Relaxed point defects in P4S3 (Pnma)

Each is one defect in a periodic cell, named by the atoms that it adds and removes. Nearby atoms may have rearranged, and its site needn't be the most stable one. Unless it was free, the lattice is the bulk crystal's, which may come from another functional.

One S vacancy (P32S23), relaxed in r2SCAN+rVV10:
55
Lattice="0 -9.7923 -6.415 0 9.7923 -6.415 10.8409 0 -6.415" pbc="T T T"
P 10.073 1.325 -17.454
S 7.496 -0.81 -15.851
P 6.19 -1.31 -14.293
P 8.992 2.458 -13.99
P 9.967 -2.462 -13.504
P 9.959 7.388 -13.526
S 2.148 -0.836 -12.915
S 8.787 -5.795 -12.724
S 8.721 4.065 -12.657
S 8.837 0.85 -12.634
S 10.595 -2.442 -11.501
S 10.52 7.333 -11.481
P 4.625 -6.198 -11.346
P 4.714 1.346 -11.336
P 4.686 3.597 -11.334
P 10.105 -6.217 -11.148
P 10.184 1.392 -11.125
P 10.097 3.637 -11.136
S 5.133 -2.467 -11
S 5.147 7.359 -10.902
P 7.235 -2.428 -10.806
P 7.253 7.38 -10.784
P 6.277 -7.306 -10.33
P 6.318 2.489 -10.295
S 3.296 -5.745 -9.79
S 3.374 0.851 -9.801
S 3.335 4.066 -9.8
S 7.472 -4.032 -9.463
S 7.424 -0.815 -9.467
S 7.528 5.766 -9.46
P 4.481 -2.474 -9.012
P 4.56 7.349 -8.89
P 3.565 -7.362 -8.47
P 3.583 2.46 -8.461
S 5.668 -7.333 -8.326
S 5.685 2.483 -8.297
P 0.755 -1.361 -8.152
P 0.732 -3.611 -8.125
P 6.066 -1.318 -7.952
P 6.104 -3.57 -7.944
P 6.218 6.231 -7.893
S 0.247 2.52 -7.773
S 0.267 -7.514 -7.703
P 0.998 6.326 -7.693
P 9.001 2.318 -7.563
S 2.075 -4.083 -6.586
S 2.098 -0.871 -6.619
S 8.73 0.789 -6.141
P 0.91 2.566 -5.789
P 0.877 -7.419 -5.7
P 1.73 7.033 -5.639
P 1.85 -2.462 -5.256
P 4.664 1.345 -4.948
S 3.341 0.83 -3.407
P 0.802 -1.267 -1.676

One S vacancy (P32S23, charge -2), loosely relaxed in r2SCAN+rVV10:
55
Lattice="0 -9.7923 -6.415 0 9.7923 -6.415 10.8409 0 -6.415" pbc="T T T"
P 10.019 1.317 -17.45
S 10.709 -1.962 -16.934
S 7.442 -0.78 -15.778
P 6.027 -1.24 -14.31
P 8.91 2.387 -14.024
P 10.091 7.116 -13.891
P 10.183 -2.396 -13.784
S 8.748 -5.92 -12.968
S 2.107 -0.739 -12.75
S 8.543 3.997 -12.717
S 8.93 0.795 -12.641
S 10.493 -2.601 -11.712
P 1.693 -2.341 -11.463
P 4.665 -6.166 -11.436
P 10.067 -6.238 -11.369
P 4.653 1.41 -11.433
P 4.655 3.657 -11.298
P 10.293 1.476 -11.205
P 10.01 3.723 -11.246
P 7.21 -2.46 -10.907
S 5.108 -2.358 -10.946
S 5.174 7.406 -10.947
P 7.281 7.391 -10.713
P 6.239 -7.308 -10.352
P 6.259 2.475 -10.306
S 3.327 -5.602 -9.93
S 3.3 0.832 -9.938
S 3.297 4.057 -9.746
S 7.457 -4.09 -9.597
S 7.619 -0.874 -9.579
S 7.411 5.8 -9.336
P 4.437 7.435 -8.984
P 4.604 -2.344 -8.916
P 3.495 -7.197 -8.563
P 3.531 2.356 -8.519
S 5.595 -7.248 -8.359
P 1.05 -3.49 -8.303
S 5.629 2.368 -8.311
P 1.024 7.923 -8.17
P 1.128 -1.258 -8.112
P 6.238 -3.546 -7.985
P 6.347 -1.313 -7.975
S 0.138 2.625 -7.897
P 6.006 6.305 -7.87
S 0.192 -7.819 -7.784
P 8.938 2.062 -7.619
P 1.063 6.149 -6.889
S 2.117 -4.184 -6.576
S 2.232 -1.007 -6.231
S 8.663 0.663 -6.074
P 0.854 2.787 -5.939
P 0.819 -7.572 -5.798
P 1.773 -2.714 -5.103
P 4.608 1.377 -4.967
S 3.225 0.961 -3.446

One S vacancy (P32S23, charge -1, atomic moments summing to 0.5 μB), relaxed in r2SCAN+rVV10:
55
Lattice="0 -9.7923 -6.415 0 9.7923 -6.415 10.8409 0 -6.415" pbc="T T T"
P 10.061 1.287 -17.485
S 7.487 -0.81 -15.868
P 6.19 -1.303 -14.301
P 8.99 2.447 -13.985
P 10.041 -2.448 -13.619
P 9.986 7.37 -13.611
S 2.17 -0.84 -12.802
S 8.807 -5.778 -12.714
S 8.729 4.076 -12.681
S 8.845 0.852 -12.614
P 1.722 -2.697 -11.91
S 10.525 -2.467 -11.564
S 10.533 7.411 -11.385
P 4.623 -6.195 -11.341
P 4.707 1.354 -11.346
P 4.699 3.605 -11.333
P 10.116 3.674 -11.163
P 10.121 -6.248 -11.147
P 10.2 1.422 -11.12
S 5.1 -2.455 -11.014
S 5.123 7.368 -10.889
P 7.201 -2.44 -10.822
P 7.235 7.382 -10.805
P 6.273 -7.304 -10.326
P 6.315 2.483 -10.292
S 3.29 -5.753 -9.786
S 3.351 0.864 -9.823
S 3.345 4.082 -9.804
S 7.434 -4.043 -9.477
S 7.41 -0.827 -9.485
S 7.505 5.773 -9.471
P 4.452 -2.458 -9.025
P 4.538 7.365 -8.874
P 3.557 -7.378 -8.473
P 3.578 2.464 -8.479
S 5.661 -7.341 -8.323
S 5.679 2.476 -8.295
P 0.867 -3.584 -8.149
P 0.902 -1.342 -8.137
P 6.073 -3.565 -7.959
P 6.054 -1.32 -7.967
P 6.207 6.242 -7.896
S 0.243 2.502 -7.787
S 0.263 -7.515 -7.715
P 0.972 6.297 -7.687
P 9.002 2.343 -7.567
S 2.092 -4.097 -6.515
S 2.136 -0.887 -6.489
S 8.708 0.793 -6.179
P 0.916 2.585 -5.81
P 0.875 -7.473 -5.713
P 1.79 -2.498 -5.17
P 4.665 1.349 -4.946
S 3.338 0.818 -3.413
P 0.796 -1.365 -1.729

One S vacancy (P32S23, charge +1, atomic moments summing to 0.6 μB), loosely relaxed in r2SCAN+rVV10:
55
Lattice="0 -9.7923 -6.415 0 9.7923 -6.415 10.8409 0 -6.415" pbc="T T T"
P 10.122 1.316 -17.462
S 7.562 -0.803 -15.844
P 6.297 -1.306 -14.256
P 9.024 2.592 -14.019
P 9.939 -2.526 -13.418
P 9.805 7.17 -13.406
S 1.895 -0.753 -13.029
S 8.752 -5.879 -12.79
S 8.954 0.895 -12.77
S 8.678 4.082 -12.572
P 1.728 -2.689 -12.076
S 10.651 -2.53 -11.441
P 4.744 1.364 -11.37
S 10.52 7.186 -11.439
P 4.57 -6.21 -11.348
P 4.689 3.617 -11.333
P 10.076 -6.238 -11.207
P 10.292 1.399 -11.241
P 10.095 3.622 -11.092
S 5.173 -2.469 -11.012
S 5.174 7.37 -10.856
P 7.271 -2.407 -10.757
P 7.279 7.389 -10.766
P 6.251 -7.318 -10.377
P 6.326 2.509 -10.296
S 3.41 0.819 -9.847
S 3.331 4.043 -9.787
S 3.3 -5.76 -9.745
S 7.585 5.77 -9.46
S 7.475 -4.025 -9.419
S 7.404 -0.803 -9.402
P 4.464 -2.486 -9.042
P 4.647 7.35 -8.828
P 3.591 2.411 -8.477
P 3.604 -7.381 -8.436
S 5.706 -7.352 -8.354
S 5.69 2.467 -8.3
P 0.698 -3.622 -8.111
P 0.669 -1.369 -8.095
P 6.054 -3.583 -7.932
P 6.002 -1.325 -7.926
P 6.32 6.233 -7.859
S 0.273 2.787 -7.807
S 0.305 -7.523 -7.73
P 0.895 6.442 -7.717
P 9.035 2.231 -7.6
S 2.109 -4.098 -6.639
S 2.062 -0.872 -6.613
S 8.812 0.709 -6.146
P 0.955 2.721 -5.825
P 0.909 -7.372 -5.724
P 1.903 -2.502 -5.278
P 4.611 1.332 -4.958
S 3.336 0.815 -3.373
P 0.481 -1.189 -1.677

One S vacancy (P32S23, charge +2), relaxed in r2SCAN+rVV10:
55
Lattice="0 -9.7923 -6.415 0 9.7923 -6.415 10.8409 0 -6.415" pbc="T T T"
P 10.739 0.854 -17.845
S 7.818 -1.201 -15.688
S 5.695 2.441 -14.549
P 10.571 6.774 -14.537
P 9.333 3.369 -14.259
P 6.321 -1.256 -14.21
P 5.894 -3.462 -13.966
P 10.127 -2.913 -13.584
S 9.025 1.478 -13.44
P 9.08 6.77 -12.855
S 8.743 -6.373 -12.589
S 8.444 4.45 -12.563
S 10.625 -3.095 -11.558
P 9.909 1.616 -11.524
S 10.647 6.967 -11.479
P 5.396 -6.328 -11.351
P 4.242 1.387 -11.313
P 10.301 -6.755 -11.209
P 4.533 3.609 -11.196
S 5.151 -2.065 -10.902
P 9.538 3.724 -10.884
S 5.315 7.226 -10.777
P 7.248 -2.279 -10.729
P 6.094 2.227 -10.394
P 7.352 6.88 -10.381
S 3.889 -5.563 -10.12
P 6.638 -7.58 -9.987
S 3.016 0.975 -9.66
S 7.301 -3.98 -9.481
S 3.414 4.152 -9.505
S 7.594 -0.816 -9.249
P 4.481 -2.131 -8.926
S 7.208 5.422 -8.895
P 4.588 7.59 -8.849
P 3.674 -7.09 -8.686
P 10.75 -0.778 -8.266
S 5.679 2.185 -8.343
P 3.591 2.455 -8.264
P 1.142 -3.623 -8.213
S 0.409 -7.315 -7.994
P 5.94 -3.497 -7.951
P 0.783 -1.431 -7.928
P 6.172 -1.263 -7.758
P 9.19 2.159 -7.757
S 0.511 3.699 -7.358
S 1.712 8.88 -7.234
S 2.432 -4.114 -6.641
P 1.371 6.841 -6.595
S 9.36 0.31 -6.547
S 1.929 -0.962 -6.237
P 1.181 -7.391 -6.034
P 0.68 3.14 -5.337
P 1.87 -2.759 -5.124
P 5.083 1.236 -4.847
S 3.45 1.039 -3.544

One interstitial H atom (HP32S24, charge +1), loosely relaxed in r2SCAN+rVV10:
57
Lattice="0 -9.7918 -6.4147 0 9.7918 -6.4147 10.8418 0 -6.4147" pbc="T T T"
P 10.155 1.302 -17.504
S 7.513 -0.835 -15.869
P 6.172 -1.314 -14.331
P 9 2.483 -14.003
P 9.934 -2.46 -13.486
P 9.872 7.387 -13.518
S 2.075 -0.843 -13.042
S 8.795 -5.772 -12.659
S 8.772 0.86 -12.683
S 8.775 4.077 -12.64
P 1.822 -2.47 -11.706
S 10.614 -2.428 -11.497
S 10.553 7.308 -11.54
P 4.679 -6.219 -11.346
P 4.682 1.332 -11.345
P 4.666 3.585 -11.333
P 10.147 -6.243 -11.129
P 10.106 1.322 -11.133
P 10.108 3.568 -11.1
S 5.173 7.339 -10.955
S 5.158 -2.447 -10.943
P 7.264 -2.448 -10.781
P 7.274 7.342 -10.783
P 6.307 -7.345 -10.317
P 6.306 2.463 -10.314
S 3.348 -5.721 -9.808
S 3.356 0.825 -9.803
S 3.333 4.039 -9.776
S 7.496 -4.059 -9.44
S 7.496 -0.837 -9.441
S 7.517 5.735 -9.443
H 0.594 5.479 -9.082
P 4.556 7.346 -8.958
P 4.531 -2.452 -8.944
P 3.589 -7.327 -8.461
P 3.593 2.421 -8.448
S 5.691 -7.334 -8.316
S 5.696 2.441 -8.311
P 0.7 -3.591 -8.125
P 0.697 -1.338 -8.142
P 0.732 6.35 -8.008
P 6.147 -3.58 -7.905
P 6.147 -1.32 -7.906
P 6.175 6.224 -7.911
S 0.283 -7.396 -7.742
S 0.266 2.489 -7.738
P 9.021 2.398 -7.568
S 2.075 -4.054 -6.611
S 2.07 -0.826 -6.643
S 2.091 5.682 -6.638
S 8.804 0.8 -6.2
P 0.926 -7.368 -5.746
P 0.894 2.45 -5.735
P 1.87 -2.426 -5.294
P 4.672 1.321 -4.925
S 3.336 0.853 -3.378
P 0.703 -1.238 -1.74

One interstitial H atom (HP32S24, charge -1), loosely relaxed in r2SCAN+rVV10:
57
Lattice="0 -9.7918 -6.4147 0 9.7918 -6.4147 10.8418 0 -6.4147" pbc="T T T"
P 10.164 1.325 -17.538
S 7.456 -0.778 -15.836
P 6.134 -1.326 -14.303
S 5.738 2.446 -14.051
P 9.091 2.451 -14.05
P 9.918 -2.426 -13.526
P 9.914 7.325 -13.523
S 2.036 -0.869 -13.04
S 8.894 -5.722 -12.705
S 8.836 0.842 -12.711
S 8.832 4.06 -12.711
P 1.828 -2.504 -11.733
S 10.569 -2.383 -11.536
S 10.569 7.294 -11.533
P 4.481 1.319 -11.423
P 4.474 3.568 -11.422
P 10.163 -6.22 -11.116
P 10.12 1.33 -11.133
P 10.122 3.576 -11.135
S 5.15 -2.529 -10.956
P 6.225 -7.346 -10.873
S 5.154 7.39 -10.95
P 7.251 -2.545 -10.79
P 7.255 7.429 -10.786
P 6.23 2.45 -10.605
S 3.374 0.84 -9.67
S 3.364 4.041 -9.671
S 3.438 -5.763 -9.559
S 7.496 -0.888 -9.514
S 7.517 5.78 -9.5
S 7.464 -4.122 -9.414
P 4.53 -2.47 -8.958
P 4.537 7.337 -8.951
S 5.89 2.446 -8.526
P 3.771 2.441 -8.367
P 0.674 -1.318 -8.193
P 0.67 6.215 -8.187
P 3.783 -7.351 -8.146
P 0.683 -3.568 -8.146
P 6.157 -1.319 -7.959
P 6.136 -3.576 -7.888
P 6.175 6.209 -7.948
S 0.442 -7.335 -7.699
S 0.368 2.45 -7.712
P 9.182 2.459 -7.625
S 2.036 -0.796 -6.689
S 2.038 5.703 -6.685
S 2.044 -4.015 -6.616
S 8.9 0.837 -6.305
H 6.49 2.432 -5.847
P 0.987 -7.339 -5.675
P 0.936 2.452 -5.698
P 1.828 -2.375 -5.316
P 4.365 3.539 -4.961
P 4.377 1.322 -4.949
S 3.449 0.839 -3.13
P 0.674 -1.326 -1.736

One interstitial H atom (HP32S24, atomic moments summing to 0.6 μB), loosely relaxed in r2SCAN+rVV10:
57
Lattice="0 -9.7918 -6.4147 0 9.7918 -6.4147 10.8418 0 -6.4147" pbc="T T T"
P 10.249 1.322 -17.566
S 7.477 -0.796 -15.881
S 5.677 2.443 -14.481
P 6.154 -1.308 -14.334
P 9.049 2.451 -14.033
P 9.917 -2.43 -13.526
P 9.911 7.32 -13.521
S 2.027 -0.857 -13.043
S 8.921 -5.727 -12.699
S 8.806 0.842 -12.697
S 8.796 4.056 -12.692
H 6.887 -7.356 -11.772
P 1.816 -2.469 -11.706
S 10.558 -2.419 -11.531
S 10.557 7.319 -11.528
P 4.476 -6.229 -11.368
P 4.568 1.319 -11.344
P 4.568 3.57 -11.346
P 10.248 -6.212 -11.148
P 10.116 1.326 -11.136
P 10.113 3.578 -11.134
S 5.135 -2.517 -10.964
S 5.138 7.384 -10.957
P 7.239 -2.529 -10.821
P 7.242 7.399 -10.819
P 6.176 -7.35 -10.541
P 6.265 2.446 -10.423
S 3.312 -5.739 -9.693
S 3.343 0.838 -9.711
S 3.344 4.055 -9.715
S 7.475 -4.115 -9.455
S 7.494 -0.892 -9.52
S 7.498 5.773 -9.503
P 4.527 -2.477 -8.96
P 4.529 7.358 -8.953
P 3.672 2.447 -8.394
S 5.785 2.447 -8.382
P 3.663 -7.349 -8.349
P 0.688 -3.558 -8.155
P 0.682 -1.306 -8.166
P 0.678 6.203 -8.166
P 6.167 -1.341 -7.961
P 6.151 -3.592 -7.915
P 6.171 6.232 -7.948
S 0.406 -7.338 -7.774
S 0.315 2.454 -7.743
P 9.146 2.452 -7.626
S 2.043 -4.025 -6.624
S 2.032 -0.814 -6.64
S 2.037 5.724 -6.643
S 8.927 0.834 -6.29
P 1.022 -7.338 -5.772
P 0.906 2.456 -5.735
P 1.817 -2.413 -5.288
P 4.478 1.311 -4.948
S 3.313 0.829 -3.271
P 0.674 -1.337 -1.741
